Relaxed surfaces of Ni2Pd3 (P4/nmm)

Miller indices refer to the conventional cell with roughly a = 2.7 Å, c = 17.9 Å. A slab's termination, or an adsorbate's site, needn't be the most stable one. Unless it was free, the lattice is the bulk crystal's, which may come from another functional.

A (001) slab (4 Ni and 6 Pd atoms, net moment 4.9 μB), relaxed in PBEsol:
10
Lattice="2.6862 0 0 0 2.6862 0 0 0 30.2647" pbc="T T F"
Pd 0.672 0.672 7.167
Ni 2.015 2.015 8.871
Pd 0.672 0.672 10.611
Pd 2.015 2.015 12.641
Ni 0.672 0.672 14.398
Ni 2.015 2.015 15.867
Pd 0.672 0.672 17.624
Pd 2.015 2.015 19.654
Ni 0.672 0.672 21.393
Pd 2.015 2.015 23.098

A (105) slab (20 Ni and 30 Pd atoms, net moment 25.7 μB), relaxed in PBEsol:
50
Lattice="2.6862 0 0 0 22.4699 0 0 0 23.1478" pbc="T T F"
Pd 2.015 0.757 7.222
Pd 0.672 7.585 7.177
Pd 2.015 10.016 7.226
Pd 2.015 14.422 7.2
Pd 0.672 3.195 7.263
Ni 2.015 5.364 7.323
Ni 0.672 12.189 7.29
Pd 0.672 16.846 7.367
Ni 0.672 20.983 7.4
Ni 2.015 18.998 7.533
Ni 0.672 10.612 9.338
Pd 2.015 12.819 9.346
Ni 2.015 3.81 9.377
Pd 0.672 6.019 9.375
Pd 2.015 8.43 9.448
Ni 0.672 19.44 9.442
Pd 2.015 21.681 9.425
Pd 0.672 1.627 9.484
Pd 0.672 15.238 9.5
Ni 2.015 17.43 9.539
Pd 0.672 4.395 11.502
Pd 2.015 11.186 11.462
Ni 0.672 17.848 11.51
Pd 2.015 20.069 11.537
Ni 2.015 2.219 11.59
Pd 2.015 6.835 11.646
Ni 0.672 9.011 11.558
Pd 0.672 13.631 11.61
Ni 2.015 15.852 11.638
Pd 0.672 0.044 11.686
Ni 0.672 16.271 13.608
Pd 2.015 18.462 13.648
Pd 0.672 2.8 13.7
Pd 2.015 9.604 13.664
Pd 0.672 12.019 13.723
Ni 2.015 14.26 13.706
Ni 2.015 0.618 13.81
Pd 2.015 5.211 13.773
Ni 0.672 7.42 13.771
Pd 0.672 20.881 13.802
Ni 0.672 14.702 15.615
Ni 2.015 12.717 15.748
Ni 0.672 5.866 15.825
Pd 2.015 16.854 15.781
Pd 0.672 1.215 15.921
Pd 2.015 8.035 15.884
Pd 0.672 10.474 15.926
Pd 0.672 19.278 15.948
Ni 2.015 21.511 15.858
Pd 2.015 3.645 15.971

A (103) slab (20 Ni and 30 Pd atoms, net moment 25.6 μB), relaxed in PBEsol:
50
Lattice="2.6862 0 0 0 19.7343 0 0 0 26.1429" pbc="T T F"
Pd 0.672 6.789 7.125
Ni 2.015 17.27 7.692
Ni 2.015 4.75 7.827
Pd 0.672 15.119 7.79
Pd 2.015 12.701 8.065
Pd 0.672 2.645 8.168
Pd 2.015 0.243 8.574
Ni 0.672 10.52 8.562
Pd 2.015 8.37 8.908
Ni 0.672 17.975 9.447
Pd 0.672 6.005 9.635
Ni 2.015 16.026 9.851
Ni 2.015 3.784 10.102
Pd 0.672 13.875 10.177
Pd 2.015 11.481 10.481
Pd 0.672 1.636 10.63
Ni 0.672 9.342 10.861
Pd 2.015 19.095 11.237
Pd 2.015 7.316 11.639
Ni 0.672 16.875 11.688
Pd 0.672 4.881 12.034
Ni 2.015 14.916 12.147
Ni 2.015 2.759 12.497
Pd 0.672 12.712 12.542
Pd 2.015 10.242 12.891
Pd 0.672 0.717 13.252
Ni 0.672 8.2 13.646
Pd 2.015 17.981 13.601
Ni 0.672 15.777 13.996
Pd 2.015 6.077 14.109
Pd 0.672 3.643 14.504
Ni 2.015 13.818 14.454
Pd 0.672 11.598 14.906
Ni 2.015 1.617 15.282
Pd 2.015 9.323 15.513
Pd 0.672 19.212 15.662
Ni 0.672 7.175 16.041
Pd 2.015 16.818 15.966
Ni 0.672 14.667 16.291
Pd 2.015 4.954 16.508
Ni 2.015 12.718 16.695
Pd 0.672 2.588 17.235
Ni 2.015 0.439 17.58
Pd 0.672 10.715 17.569
Pd 2.015 8.313 17.975
Pd 0.672 17.992 18.078
Ni 0.672 6.209 18.315
Pd 2.015 15.574 18.352
Ni 0.672 13.423 18.451
Pd 2.015 4.169 19.018

A (102) slab (16 Ni and 24 Pd atoms, net moment 20.9 μB), relaxed in PBEsol:
40
Lattice="2.6862 0 0 0 18.798 0 0 0 24.2913" pbc="T T F"
Ni 0.672 10.867 7.287
Pd 0.672 3.333 7.821
Pd 2.015 8.812 7.803
Ni 2.015 16.961 7.824
Pd 0.672 14.842 8.143
Pd 2.015 1.001 8.455
Pd 0.672 6.548 8.562
Pd 2.015 12.471 8.658
Ni 2.015 4.614 9.533
Ni 0.672 10.237 9.529
Ni 0.672 17.889 9.472
Ni 2.015 15.989 10.091
Pd 0.672 2.607 10.374
Pd 2.015 8.169 10.412
Pd 0.672 13.856 10.636
Pd 2.015 0.376 11.155
Pd 0.672 5.903 11.246
Pd 2.015 11.516 11.275
Ni 0.672 17.055 11.834
Ni 0.672 9.513 12.129
Ni 2.015 3.911 12.162
Ni 2.015 15.167 12.457
Pd 0.672 1.908 13.016
Pd 2.015 7.521 13.045
Pd 0.672 13.048 13.137
Pd 2.015 18.366 13.655
Pd 0.672 5.255 13.88
Pd 2.015 10.817 13.918
Ni 0.672 16.233 14.2
Ni 2.015 3.187 14.762
Ni 0.672 8.809 14.758
Ni 2.015 14.333 14.819
Pd 0.672 0.952 15.634
Pd 2.015 6.876 15.729
Pd 0.672 12.423 15.836
Pd 2.015 17.38 16.148
Pd 0.672 4.612 16.488
Pd 2.015 10.091 16.471
Ni 0.672 15.261 16.467
Ni 2.015 2.557 17.004
